Relaxed structures: In0.5625Al0.1875Ga0.25As0.625P0.375/In0.625Ga0.375As on InP(001)

Each layer is strained to the substrate's lattice, and an alloy is one quasirandom cell.

Bulk In0.5625Al0.1875Ga0.25As0.625P0.375, strained in its (001) plane (3 Al, 10 As, 4 Ga, 9 In and 6 P atoms), relaxed in r2SCAN+rVV10:
32
Lattice="8.3226 0 0 0 8.3226 0 0 0 11.4858" pbc="T T T"
Al 0.09 4.202 0.607
In 0.007 8.286 0.628
In 4.078 4.239 0.656
In 4.166 8.238 0.668
As 6.354 4.164 1.965
P 1.969 4.28 2.091
P 6.255 8.316 2.112
As 2.075 8.211 2.235
In 6.256 2.087 3.561
In 2.061 2.175 3.561
Ga 2.049 6.148 3.565
In 6.261 6.231 3.567
As 0.106 6.144 5.042
As 4.047 6.143 5.012
As 4.154 2.173 5.125
As 0 2.165 5.155
Al 0.022 4.195 6.514
Ga 4.127 4.194 6.513
In 0.076 8.278 6.553
In 4.073 8.288 6.566
As 6.243 4.291 7.826
As 2.07 4.168 7.935
As 6.254 8.216 8.025
P 2.056 8.319 8.128
Ga 2.028 2.078 9.34
In 6.31 2.15 9.356
Ga 2.069 6.246 9.352
Al 6.26 6.192 9.384
P 4.158 6.232 10.58
As 4.055 2.081 10.701
P 0.014 6.137 10.666
P 0.13 2.185 10.783

A superlattice of the two layers (4 Al, 40 As, 12 Ga, 32 In and 8 P atoms), relaxed in r2SCAN:
96
Lattice="8.3226 0 0 0 8.3226 0 0 0 35.1304" pbc="T T T"
Al 0.072 4.186 0.745
In 4.092 4.181 0.743
In 8.32 8.307 0.736
In 4.174 8.307 0.79
As 6.341 4.161 2.08
P 6.257 0.004 2.222
P 1.98 4.254 2.173
As 2.072 8.232 2.324
Ga 2.059 6.145 3.619
In 6.26 2.089 3.662
In 2.055 2.173 3.663
In 6.25 6.237 3.652
As 0.113 6.141 5.087
As 4.04 6.145 5.075
As 4.154 2.174 5.2
As 8.321 2.166 5.239
Al 0.024 4.203 6.561
Ga 4.124 4.197 6.564
In 0.076 8.266 6.597
In 4.074 8.287 6.616
As 6.246 4.298 7.852
As 2.068 4.171 7.962
As 6.255 8.216 8.059
P 2.054 8.319 8.158
Ga 2.024 2.08 9.349
In 6.314 2.158 9.367
Ga 2.066 6.246 9.36
Al 6.261 6.191 9.4
P 4.155 6.221 10.564
As 4.053 2.092 10.691
P 0.016 6.137 10.662
P 0.133 2.187 10.785
Al 0.096 4.207 12.076
In 4.073 4.243 12.133
In 4.166 8.234 12.1
In 0.011 8.283 12.097
As 6.357 4.169 13.41
P 6.241 8.309 13.535
P 1.965 4.29 13.56
As 2.095 8.202 13.669
In 6.239 2.078 14.966
In 2.07 2.159 14.976
Ga 2.059 6.163 15.024
In 6.254 6.237 14.993
As 8.316 2.076 16.513
As 4.155 2.182 16.533
As 4.065 6.129 16.456
As 0.091 6.232 16.454
Ga 4.14 4.175 17.948
In 0.008 4.172 18.028
In 0.039 8.3 18.024
In 4.119 8.298 17.953
As 6.108 4.181 19.396
As 2.204 4.158 19.451
As 6.221 8.303 19.492
As 2.099 8.319 19.594
In 6.192 2.112 20.983
In 6.192 6.209 21.021
In 2.131 2.123 21.083
In 2.131 6.193 21.084
As 8.285 2.189 22.534
As 8.294 6.132 22.547
As 4.203 2.078 22.667
As 4.193 6.242 22.68
Ga 4.207 0.001 24.01
In 8.272 0.002 23.984
Ga 4.2 4.158 23.997
Ga 8.272 4.158 23.977
As 2.074 4.159 25.238
As 2.183 0 25.345
As 6.233 4.16 25.417
As 6.134 8.322 25.525
In 2.122 2.116 26.834
Ga 6.197 2.116 26.834
In 2.121 6.204 26.836
Ga 6.198 6.204 26.837
As 8.221 2.081 28.193
As 8.22 6.241 28.201
As 4.262 2.185 28.343
As 4.264 6.139 28.349
In 8.267 0.005 29.748
In 4.22 0.004 29.806
Ga 4.217 4.158 29.795
In 8.292 4.157 29.75
As 2.177 4.16 31.166
As 2.056 0.003 31.257
As 6.169 4.149 31.263
As 6.273 0.016 31.4
In 2.078 2.105 32.785
In 2.081 6.219 32.777
In 6.262 2.132 32.907
In 6.261 6.196 32.856
As 4.147 6.257 34.339
As 4.126 2.07 34.376
As 0.055 2.197 34.444
As 0.033 6.132 34.4
